Relaxed structures from a DFT study of randomly placed Si vacancies in PdSi (Pnma); 6.2 per 100 lattice sites, or 12% of the Si sites

They can include metastable forms, forms that only their symmetry keeps from distorting, and reference structures, such as a clean host or a free molecule. Many lattices were held, and may come from another functional. Learned potentials proposed many of the starting structures, and made any amorphous part.

A periodic cell (96 Pd and 84 Si atoms), relaxed in PBEsol with the lattice free:
180
Lattice="5.6038 0.0037 -12.5114 11.1734 6.4057 6.2379 5.5854 -12.8057 -0.0035" pbc="T T T"
Si 7.387 -3.962 -12.104
Pd 11.201 -12.052 -11.319
Pd 11.205 -8.778 -11.293
Pd 8.396 -5.593 -10.593
Pd 8.46 -2.383 -10.587
Pd 8.433 0.777 -10.569
Si 10.173 -10.418 -9.8
Si 10.201 -7.072 -9.794
Si 10.282 -0.882 -9.825
Si 10.214 2.506 -9.789
Si 12.163 -5.536 -9.052
Si 12.231 -8.699 -8.975
Si 6.569 -5.534 -8.995
Si 12.21 -2.47 -9.031
Si 6.612 -2.43 -8.998
Si 6.597 0.777 -8.978
Si 12.229 0.89 -8.976
Pd 13.923 2.54 -8.25
Pd 8.354 -10.408 -8.174
Pd 13.941 -10.353 -8.213
Pd 8.344 -7.14 -8.177
Pd 13.932 -7.099 -8.207
Pd 13.982 -4.114 -8.168
Pd 8.388 -3.993 -8.183
Pd 8.428 -0.833 -8.196
Pd 13.95 -0.782 -8.192
Pd 11.147 -10.389 -7.468
Pd 5.489 -3.984 -7.51
Pd 16.76 -4.02 -7.513
Pd 5.564 -0.82 -7.497
Pd 11.205 -0.792 -7.464
Pd 16.719 -0.77 -7.482
Pd 11.15 2.488 -7.482
Pd 11.112 -7.151 -7.434
Pd 16.835 -7.236 -7.425
Pd 11.257 -4.011 -7.418
Si 9.364 -12.104 -6.66
Si 9.365 -8.768 -6.655
Si 15.02 -8.645 -6.688
Si 14.979 -2.462 -6.718
Si 9.462 -2.449 -6.674
Si 9.45 0.841 -6.692
Si 14.848 1.023 -6.669
Si 20.453 -5.81 -6.638
Si 9.403 -5.524 -6.628
Si 13.084 -7.111 -5.963
Si 12.992 -10.375 -5.896
Si 13.112 -4.08 -5.882
Si 18.579 -4.105 -5.893
Si 7.331 -4.014 -5.917
Si 7.395 -0.852 -5.896
Si 18.525 -0.766 -5.857
Si 13.034 -0.727 -5.878
Si 7.391 -10.424 -5.844
Si 7.332 -7.116 -5.844
Pd 11.195 -8.759 -5.055
Pd 5.525 -5.556 -5.127
Pd 5.619 -2.431 -5.058
Pd 16.798 -2.435 -5.088
Pd 5.614 0.746 -5.061
Pd 16.748 0.891 -5.089
Pd 16.811 4.002 -5.08
Pd 11.254 -5.596 -5.024
Pd 16.816 -5.587 -5.024
Pd 11.269 -2.411 -5.024
Pd 11.217 0.766 -5.015
Pd 11.193 3.958 -5.012
Pd 13.95 -8.782 -4.357
Pd 8.403 -5.547 -4.36
Pd 8.454 -2.461 -4.379
Pd 14.006 -2.387 -4.357
Pd 8.413 0.804 -4.385
Pd 14.019 0.872 -4.367
Pd 14.003 4.053 -4.392
Pd 8.424 -12.037 -4.322
Pd 8.388 -8.749 -4.328
Pd 19.644 -5.656 -4.34
Pd 13.996 -5.648 -4.296
Pd 19.592 -2.383 -4.346
Si 10.181 -10.414 -3.557
Si 15.801 -7.215 -3.599
Si 15.772 -4.044 -3.575
Si 15.748 -0.758 -3.588
Si 10.152 -7.14 -3.5
Si 4.655 -4.04 -3.479
Si 10.195 -4.001 -3.454
Si 4.551 -0.91 -3.543
Si 10.202 -0.829 -3.489
Si 10.181 2.396 -3.549
Si 15.664 2.525 -3.546
Si 15.72 5.512 -3.53
Si 17.789 -5.656 -2.776
Si 6.607 -2.459 -2.751
Si 12.189 3.959 -2.807
Si 6.585 -12.026 -2.737
Si 12.146 -8.787 -2.717
Si 6.562 -8.726 -2.702
Si 12.227 -5.553 -2.679
Si 12.187 -2.408 -2.651
Si 17.752 -2.378 -2.749
Si 6.644 0.7 -2.721
Si 12.242 0.884 -2.725
Pd 14.013 -3.96 -1.957
Pd 8.368 -0.895 -1.995
Pd 8.319 2.399 -1.966
Pd 13.901 2.51 -1.961
Pd 8.361 -10.379 -1.92
Pd 8.339 -7.198 -1.894
Pd 13.981 -7.244 -1.93
Pd 2.764 -4.024 -1.889
Pd 8.355 -3.916 -1.918
Pd 2.746 -0.828 -1.908
Pd 13.96 -0.8 -1.939
Pd 13.892 5.56 -1.928
Pd 11.142 -10.471 -1.225
Pd 5.546 -10.438 -1.196
Pd 5.518 -7.155 -1.192
Pd 16.743 -7.246 -1.222
Pd 11.15 -7.149 -1.194
Pd 5.563 -4.021 -1.203
Pd 11.176 -4.024 -1.207
Pd 16.749 -4.011 -1.227
Pd 5.551 -0.828 -1.236
Pd 16.699 -0.774 -1.245
Pd 11.195 -0.716 -1.221
Pd 11.091 2.382 -1.229
Si 9.402 -8.762 -0.374
Si 14.913 -5.55 -0.385
Si 9.368 -5.507 -0.4
Si 9.313 0.65 -0.411
Si 3.805 0.758 -0.378
Si 14.799 0.976 -0.389
Si 9.382 3.951 -0.394
Si 3.814 -5.566 -0.328
Si 3.862 -2.432 -0.347
Si 14.88 -2.428 -0.342
Si 7.464 -3.852 0.313
Si 7.37 -10.423 0.409
Si 7.379 -7.125 0.393
Si 12.985 -7.095 0.399
Si 1.777 -0.848 0.396
Si 12.983 -0.796 0.426
Si 7.39 2.3 0.392
Si 13.074 5.369 0.361
Pd 11.248 -8.764 1.172
Pd 11.176 -5.702 1.235
Pd 16.822 -5.661 1.16
Pd 5.673 -5.518 1.185
Pd 5.661 -2.508 1.231
Pd 11.254 -2.408 1.245
Pd 16.794 -2.377 1.175
Pd 5.605 0.836 1.247
Pd 11.181 0.76 1.21
Pd 11.19 4.032 1.214
Pd 8.399 -8.806 1.873
Pd 8.408 -5.531 1.877
Pd 14.003 -5.503 1.91
Pd 8.429 -2.4 1.945
Pd 8.415 0.681 1.886
Pd 14.001 0.867 1.923
Pd 8.392 3.997 1.856
Pd 14.087 -2.388 1.965
Pd 14.005 3.875 1.973
Si 15.705 -7.203 2.716
Si 10.19 -4.055 2.685
Si 15.782 -4.017 2.71
Si 10.159 -0.867 2.683
Si 15.795 -0.691 2.738
Si 10.122 2.386 2.694
Si 12.126 -8.701 3.492
Si 12.115 -5.725 3.5
Si 12.192 -2.433 3.49
Si 12.15 0.823 3.469
Si 12.153 3.958 3.492
Pd 13.951 -7.293 4.273
Pd 13.935 -4.047 4.319
Pd 13.928 -0.762 4.352
Pd 11.119 2.377 5.006
Pd 11.143 5.609 5.006
Si 14.96 -2.412 5.832

A periodic cell (96 Pd and 84 Si atoms), relaxed in PBEsol with the lattice free:
180
Lattice="-0.001 0.0055 -12.5705 -11.1749 -9.545 0.0036 -11.1551 9.5242 -0.0058" pbc="T T T"
Si -9.36 -7.151 -12.208
Si -14.998 -3.962 -12.222
Si -20.516 -0.907 -12.175
Si -14.988 -0.833 -12.243
Si -3.847 -0.74 -12.176
Si -9.235 2.229 -12.164
Si -14.941 2.373 -12.209
Si -3.811 2.391 -12.216
Si -14.974 5.56 -12.179
Si -9.344 -3.828 -12.136
Pd -11.119 -8.751 -11.355
Pd -16.737 0.773 -11.373
Pd -11.164 0.82 -11.4
Pd -5.558 0.883 -11.391
Pd -5.535 3.91 -11.388
Pd -11.128 -5.568 -11.348
Pd -16.741 -2.407 -11.337
Pd -11.133 -2.329 -11.308
Pd -5.597 -2.293 -11.317
Pd -11.109 3.815 -11.323
Pd -16.729 3.954 -11.342
Pd -11.139 7.207 -11.306
Pd -13.93 -5.541 -10.651
Pd -19.51 0.781 -10.668
Pd -13.959 0.762 -10.652
Pd -8.312 3.918 -10.652
Pd -8.348 -5.567 -10.649
Pd -13.945 -2.363 -10.633
Pd -2.785 -2.371 -10.645
Pd -8.323 -2.218 -10.627
Pd -2.723 0.813 -10.648
Pd -13.926 3.936 -10.631
Pd -8.301 7.08 -10.618
Pd -8.495 0.729 -10.541
Si -12.1 5.498 -9.885
Si -12.162 -7.163 -9.777
Si -12.153 -3.933 -9.826
Si -6.63 -3.914 -9.816
Si -17.793 -0.839 -9.792
Si -1.006 -0.758 -9.764
Si -12.039 -0.676 -9.778
Si -6.649 -0.562 -9.817
Si -12.065 2.246 -9.761
Si -17.749 2.37 -9.776
Si -6.597 5.43 -9.824
Si -4.671 0.897 -9.131
Si -10.117 3.867 -9.056
Si -4.634 3.851 -9.089
Si -10.142 7.129 -9.052
Si -10.174 -5.581 -9.026
Si -15.795 -2.421 -8.996
Si -10.147 -2.278 -9.029
Si -4.585 -2.32 -9.02
Si -21.272 0.778 -8.977
Si -15.737 0.782 -9.022
Si -15.766 3.954 -8.999
Pd -8.449 -3.996 -8.253
Pd -8.426 5.544 -8.262
Pd -8.43 -7.106 -8.209
Pd -13.973 -3.97 -8.217
Pd -19.593 -0.856 -8.205
Pd -13.963 -0.838 -8.211
Pd -2.868 -0.716 -8.227
Pd -2.836 2.347 -8.225
Pd -13.968 2.392 -8.206
Pd -8.387 2.383 -8.171
Pd -13.942 5.541 -8.244
Pd -8.378 -0.867 -8.125
Pd -11.199 -7.164 -7.492
Pd -16.755 -4.085 -7.545
Pd -11.178 -3.986 -7.503
Pd -5.593 -3.934 -7.537
Pd -16.777 -0.758 -7.526
Pd -5.6 -0.739 -7.488
Pd -16.781 2.325 -7.495
Pd -11.247 2.335 -7.458
Pd -11.178 5.551 -7.521
Pd -11.177 8.727 -7.516
Pd -11.222 -0.761 -7.441
Pd -5.555 2.359 -7.43
Si -12.975 -5.62 -6.653
Si -7.351 -2.501 -6.656
Si -18.574 0.779 -6.679
Si -7.385 0.816 -6.694
Si -7.364 3.991 -6.729
Si -12.951 7.21 -6.678
Si -12.905 -2.421 -6.607
Si -12.983 0.777 -6.639
Si -12.906 3.99 -6.626
Si -9.264 5.65 -5.971
Si -9.349 -7.121 -5.892
Si -9.251 -4.108 -5.935
Si -14.98 -3.958 -5.864
Si -14.999 -0.892 -5.853
Si -20.491 -0.85 -5.909
Si -9.372 -0.848 -5.866
Si -3.717 -0.714 -5.908
Si -3.691 2.296 -5.894
Si -9.394 2.393 -5.929
Si -14.938 5.553 -5.901
Si -15.048 2.447 -5.823
Pd -16.814 -2.414 -5.182
Pd -11.132 -5.535 -5.091
Pd -11.032 -2.521 -5.078
Pd -5.513 -2.397 -5.115
Pd -16.739 0.743 -5.064
Pd -5.562 3.987 -5.083
Pd -16.734 4.084 -5.089
Pd -11.045 4.083 -5.076
Pd -11.112 7.125 -5.105
Pd -11.122 -8.766 -5.046
Pd -11.151 0.762 -5.028
Pd -5.558 0.77 -5.03
Pd -13.954 -5.577 -4.362
Pd -8.303 -2.466 -4.4
Pd -13.91 -2.408 -4.384
Pd -2.776 -2.37 -4.37
Pd -13.959 0.777 -4.352
Pd -8.345 0.814 -4.383
Pd -13.888 3.977 -4.356
Pd -8.324 3.988 -4.392
Pd -8.4 -5.603 -4.32
Pd -19.465 0.774 -4.313
Pd -2.792 0.784 -4.255
Pd -8.405 7.141 -4.33
Si -12.167 -7.107 -3.583
Si -17.729 2.492 -3.584
Si -12.157 8.665 -3.568
Si -17.686 -3.869 -3.523
Si -17.705 -0.958 -3.528
Si -12.156 -0.957 -3.525
Si -6.594 -0.887 -3.527
Si -6.585 2.404 -3.506
Si -12.121 2.48 -3.547
Si -15.757 -5.427 -2.756
Si -10.239 -5.423 -2.788
Si -4.662 -2.529 -2.816
Si -10.157 -2.436 -2.785
Si -21.342 0.76 -2.776
Si -15.837 4.119 -2.832
Si -10.186 4.06 -2.759
Si -10.26 6.975 -2.782
Si -15.806 0.705 -2.727
Si -10.172 0.748 -2.735
Si -4.627 0.774 -2.675
Pd -8.421 -0.8 -2.034
Pd -8.444 2.337 -1.951
Pd -13.996 2.422 -1.955
Pd -8.35 5.519 -1.958
Pd -13.978 -7.103 -1.926
Pd -8.42 -7.125 -1.93
Pd -13.994 -3.948 -1.887
Pd -8.404 -3.924 -1.879
Pd -19.6 -0.868 -1.937
Pd -2.818 -0.893 -1.914
Pd -14.021 -0.8 -1.944
Pd -13.995 5.533 -1.912
Pd -5.625 2.464 -1.26
Pd -11.195 -7.134 -1.219
Pd -16.84 -3.928 -1.198
Pd -16.861 -0.928 -1.214
Pd -5.606 -0.89 -1.241
Pd -11.18 -0.848 -1.229
Pd -16.78 2.412 -1.233
Pd -11.15 2.391 -1.214
Pd -11.172 8.688 -1.212
Pd -11.154 -3.919 -1.136
Pd -5.657 -3.931 -1.126
Pd -11.086 5.524 -1.094
Si -18.521 0.745 -0.462
Si -12.923 0.769 -0.454
Si -12.942 -5.493 -0.426
Si -7.397 -5.502 -0.414
Si -12.944 -2.373 -0.408
Si -7.482 -2.207 -0.366
Si -1.781 0.78 -0.436
Si -7.455 3.92 -0.35
Si -12.893 4.001 -0.4
Si -12.902 7.046 -0.401
Si -18.651 -2.527 -0.336

A periodic cell (96 Pd and 84 Si atoms), relaxed in PBEsol with the lattice free:
180
Lattice="0.0092 6.3783 -12.5486 11.1925 6.4007 6.2781 11.1615 -6.3575 -6.2705" pbc="T T T"
Pd 11.156 0.767 -17.647
Si 10.276 2.282 -16.007
Pd 8.346 2.367 -14.501
Pd 13.994 2.507 -14.467
Pd 11.18 2.331 -13.771
Pd 11.052 -0.782 -13.739
Pd 5.606 2.415 -13.694
Pd 16.763 2.362 -13.747
Si 9.473 3.983 -12.955
Si 9.448 0.852 -12.916
Si 14.878 0.955 -12.928
Si 3.814 3.952 -12.889
Si 12.885 -0.598 -12.169
Si 7.517 5.661 -12.218
Si 7.442 2.442 -12.139
Si 1.74 5.53 -12.093
Si 13.041 5.569 -12.111
Si 18.524 5.554 -12.143
Pd 11.266 4.019 -11.355
Pd 16.824 7.209 -11.388
Pd 11.188 -2.331 -11.308
Pd 11.242 0.97 -11.304
Pd 16.809 3.992 -11.33
Pd 5.667 4.058 -11.299
Pd 5.631 7.164 -11.315
Pd 11.239 7.173 -11.349
Pd 8.453 4.025 -10.663
Pd 8.394 0.807 -10.638
Pd 13.999 0.916 -10.601
Pd 13.987 3.948 -10.564
Pd 2.821 3.987 -10.607
Pd 19.638 4.054 -10.604
Pd 2.799 7.14 -10.62
Pd 8.384 7.188 -10.621
Pd 19.611 7.175 -10.62
Pd 14.055 7.295 -10.624
Si 10.209 5.595 -9.877
Si 15.68 5.645 -9.902
Si 10.142 8.715 -9.858
Si 10.202 -0.629 -9.845
Si 4.591 2.473 -9.761
Si 15.754 2.481 -9.784
Si 4.569 8.76 -9.758
Si 21.511 5.506 -9.745
Si 4.533 5.59 -9.715
Si 17.826 0.78 -9.051
Si 12.082 0.992 -9.064
Si 12.096 3.862 -9.12
Si 12.191 7.208 -9.088
Si 17.657 7.282 -9.091
Si 12.136 -2.321 -9.024
Si 6.609 0.9 -8.981
Si 17.79 4.015 -9.041
Si 6.693 4.09 -8.971
Si 6.616 7.133 -8.981
Pd 8.434 5.653 -8.256
Pd 8.368 -0.745 -8.206
Pd 13.879 -0.737 -8.223
Pd 2.743 2.415 -8.167
Pd 8.388 2.447 -8.186
Pd 19.548 2.413 -8.201
Pd 13.953 5.662 -8.188
Pd 19.529 5.671 -8.213
Pd 8.342 8.702 -8.18
Pd 13.973 8.803 -8.16
Pd 13.947 2.387 -8.143
Pd 2.665 5.694 -8.143
Pd 11.198 5.541 -7.565
Pd 11.131 8.772 -7.555
Pd 11.149 -3.951 -7.501
Pd 5.542 -0.781 -7.482
Pd 16.754 -0.773 -7.503
Pd 11.122 -0.718 -7.475
Pd 16.753 2.387 -7.472
Pd 16.758 5.623 -7.489
Pd 5.538 2.498 -7.44
Pd 11.159 2.479 -7.384
Pd 5.563 5.608 -7.443
Si 9.375 -2.374 -6.679
Si 14.997 -2.311 -6.653
Si 3.767 0.808 -6.68
Si 9.382 0.891 -6.66
Si 14.972 4.045 -6.683
Si 20.588 4.013 -6.718
Si 3.736 4.115 -6.699
Si 9.341 4.162 -6.658
Si 14.994 7.239 -6.659
Si 15 0.768 -6.642
Si 9.394 10.228 -6.612
Si 7.348 -0.827 -5.869
Si 12.945 -0.767 -5.887
Si 18.603 2.341 -5.892
Si 1.785 2.433 -5.895
Si 7.413 2.536 -5.871
Si 18.591 5.644 -5.902
Si 12.901 5.72 -5.867
Si 7.455 8.701 -5.855
Si 12.938 8.824 -5.902
Si 12.942 -4.007 -5.834
Si 12.978 2.428 -5.827
Pd 11.189 -2.379 -5.069
Pd 5.607 0.818 -5.069
Pd 16.822 0.804 -5.053
Pd 16.824 4.013 -5.081
Pd 11.219 7.322 -5.052
Pd 11.214 10.329 -5.103
Pd 11.187 0.827 -5.006
Pd 5.594 4.011 -5.023
Pd 11.198 4.053 -5.02
Pd 16.811 7.238 -5.036
Pd 5.584 7.263 -5.041
Pd 8.432 -2.431 -4.356
Pd 13.97 -2.357 -4.358
Pd 8.398 0.783 -4.365
Pd 19.602 4.046 -4.363
Pd 8.464 4.116 -4.372
Pd 13.994 4.089 -4.362
Pd 8.379 7.116 -4.388
Pd 2.831 0.806 -4.332
Pd 13.984 0.778 -4.326
Pd 19.641 0.769 -4.343
Pd 2.808 4.031 -4.345
Pd 14.023 7.264 -4.304
Si 4.56 -0.915 -3.561
Si 15.775 2.398 -3.576
Si 21.349 2.403 -3.573
Si 4.577 5.654 -3.552
Si 10.198 -0.8 -3.461
Si 15.781 -0.821 -3.516
Si 4.599 2.423 -3.525
Si 10.132 2.436 -3.487
Si 15.779 5.633 -3.519
Si 10.209 5.77 -3.541
Si 6.527 -2.468 -2.791
Si 17.782 0.769 -2.777
Si 6.659 4.046 -2.757
Si 12.077 7.383 -2.774
Si 12.175 -2.492 -2.712
Si 17.764 -2.406 -2.703
Si 1.016 0.773 -2.726
Si 6.579 0.776 -2.735
Si 12.182 3.991 -2.711
Si 17.779 4.023 -2.743
Si 12.207 0.825 -2.618
Pd 8.311 -0.848 -1.969
Pd 8.293 2.348 -1.961
Pd 13.995 2.43 -1.99
Pd 13.93 -0.858 -1.913
Pd 2.775 -0.847 -1.899
Pd 19.54 -0.805 -1.904
Pd 2.776 2.416 -1.907
Pd 19.545 2.413 -1.948
Pd 8.445 5.595 -1.938
Pd 13.938 5.596 -1.922
Pd 5.569 -0.819 -1.187
Pd 11.188 -0.834 -1.221
Pd 16.713 -0.749 -1.231
Pd 5.568 2.427 -1.199
Pd 16.746 2.389 -1.242
Pd 11.133 2.45 -1.247
Pd 11.187 5.577 -1.201
Pd 11.147 8.813 -1.11
Si 3.791 0.775 -0.358
Si 14.866 0.815 -0.353
Si 20.559 0.79 -0.395
Si 9.33 3.955 -0.374
Si 9.391 7.155 -0.397
Si 14.902 3.877 -0.321
Si 7.463 2.415 0.38
Si 18.572 2.383 0.382
Si 13.003 5.478 0.432
Pd 5.638 3.923 1.241
Pd 16.829 3.929 1.175
Pd 11.2 3.965 1.207
Pd 11.245 7.121 1.228
Pd 14.053 3.923 1.93
Pd 8.426 4.033 1.954
Si 10.192 5.522 2.735
Si 12.201 3.919 3.467
Pd 11.169 5.545 5.021
